Relaxed structures: Al0.9375Ga0.0625As/In0.5Al0.5As0.375P0.625 on Al0.75Ga0.25As(001)

Each layer is strained to the substrate's lattice, and an alloy is one quasirandom cell.

Bulk Al0.9375Ga0.0625As, strained in its (001) plane (Al0.9375Ga0.0625As), relaxed in r2SCAN+rVV10:
{"group": "P-4m2", "cell": {"a": 8.007, "c": 11.337}, "sites": [["Al", "1a", 0, 0, 0], ["Al", "1b", 0.5, 0.5, 0], ["Al", "1d", 0, 0, 0.5], ["Al", "2g", 0, 0.5, 0], ["Al", "2g", 0, 0.5, 0.4997], ["Al", "8l", 0.2499, 0.2502, 0.2501], ["As", "4j", 0, 0.2499, 0.375], ["As", "4j", 0, 0.2501, 0.8749], ["As", "4k", 0.2497, 0.5, 0.6251], ["As", "4k", 0.25, 0.5, 0.125], ["Ga", "1c", 0.5, 0.5, 0.5]]}

Bulk In0.5Al0.5As0.375P0.625, strained in its (001) plane (8 Al, 6 As, 8 In and 10 P atoms), relaxed in r2SCAN+rVV10:
32
Lattice="8.0073 0 0 0 8.0073 0 0 0 11.6403" pbc="T T T"
In 0.088 4.043 0.718
Al 3.925 4.082 0.685
In 3.978 7.929 0.724
In 0.028 7.959 0.767
As 5.897 4.012 2.095
P 2.128 4.134 2.218
P 5.996 8 2.226
P 2.014 7.899 2.334
In 2.04 2.05 3.686
In 5.964 1.999 3.731
Al 2.034 5.976 3.702
In 5.973 6.007 3.745
P 0.116 5.897 5.088
P 0.008 2.106 5.199
P 3.881 6.007 5.197
P 3.988 2.002 5.307
Al 4.006 4.035 6.546
Al 7.999 4.042 6.547
Al 3.929 7.98 6.548
In 0.079 7.969 6.565
P 5.996 4.125 7.854
As 2.006 4.008 7.972
As 5.893 7.896 7.965
P 2.128 7.994 8.073
Al 2.041 1.978 9.362
In 5.968 2.076 9.37
Al 5.927 5.931 9.393
Al 2.074 6.017 9.396
As 8.006 6.015 10.686
As 0.112 1.981 10.81
P 3.994 5.902 10.806
As 3.884 2.095 10.929

A superlattice of the two layers (33 Al, 31 As, 1 Ga, 14 In and 17 P atoms), relaxed in r2SCAN:
96
Lattice="8.0073 0 0 0 8.0073 0 0 0 34.4707" pbc="T T T"
Al 0.026 4.015 0.734
Al 0.032 7.996 0.716
Al 3.987 4.019 0.756
Al 3.982 7.992 0.756
As 6.016 4.021 2.13
As 6.021 7.99 2.119
As 1.996 0 2.176
As 2 4.003 2.178
Al 6.012 2 3.527
Al 2.001 2.001 3.578
Al 2 6.005 3.578
Al 6.013 6.008 3.558
As 4.019 2.001 4.965
As 7.996 2.002 4.971
As 4.011 6.006 4.973
As 8.004 6.006 4.982
Al 4.007 0.001 6.382
Al 8.004 0.001 6.385
Al 4.008 4.003 6.382
Al 8.004 4.003 6.385
As 2.002 0.002 7.791
As 6.005 0.004 7.794
As 2.001 4.002 7.794
As 6.007 4 7.796
Al 1.998 2 9.206
Al 6.007 2.001 9.209
Al 1.997 6.008 9.204
Ga 6.006 6.007 9.205
As 4.003 2.003 10.609
As 8.004 1.995 10.624
As 4.002 6.006 10.615
As 8.005 6.012 10.63
Al 4.009 0.004 12.019
Al 4.005 4.001 12.02
Al 7.998 4 12.028
Al 7.995 0.004 12.054
As 2.018 0.003 13.434
As 2.001 4.002 13.423
As 5.997 3.996 13.444
As 5.981 0.01 13.469
Al 2.015 2.006 14.842
Al 2.015 6.003 14.832
Al 5.978 2.015 14.893
Al 5.979 5.995 14.857
As 0.018 1.987 16.223
As 0.004 6.022 16.189
As 3.968 2.083 16.309
As 3.985 5.927 16.274
In 0.06 4.021 17.817
Al 3.938 4.023 17.791
In 0.027 7.991 17.868
In 3.974 7.993 17.86
As 5.891 4 19.219
P 6.003 0.006 19.342
P 2.118 4.106 19.299
P 2.002 7.921 19.445
In 2.03 2.055 20.81
Al 2.033 5.969 20.777
In 5.97 6.012 20.844
In 5.971 1.998 20.857
P 0.12 5.894 22.177
P 0.008 2.105 22.324
P 3.872 6.007 22.285
P 3.986 2.002 22.416
Al 4.004 4.039 23.641
Al 8.001 4.049 23.648
Al 3.926 7.975 23.644
In 0.081 7.959 23.668
P 5.994 4.128 24.944
As 2.009 4.011 25.065
As 5.888 7.893 25.061
P 2.132 7.992 25.171
Al 2.045 1.98 26.451
In 5.966 2.08 26.459
Al 5.924 5.927 26.483
Al 2.079 6.015 26.488
As 0 6.011 27.762
As 0.115 1.982 27.891
P 3.994 5.892 27.897
As 3.883 2.105 28.023
In 0.099 4.045 29.436
Al 3.92 4.085 29.433
In 3.985 7.927 29.435
In 0.027 7.953 29.477
As 5.915 4.016 30.817
P 6 7.995 30.933
P 2.115 4.139 30.968
P 2.018 7.883 31.032
In 2.035 2.019 32.386
In 5.986 1.995 32.433
Al 2.027 5.998 32.445
In 5.998 6.011 32.461
P 0.02 2.012 33.924
P 0.112 5.994 33.866
P 3.905 6.006 33.903
P 3.995 2.001 33.978
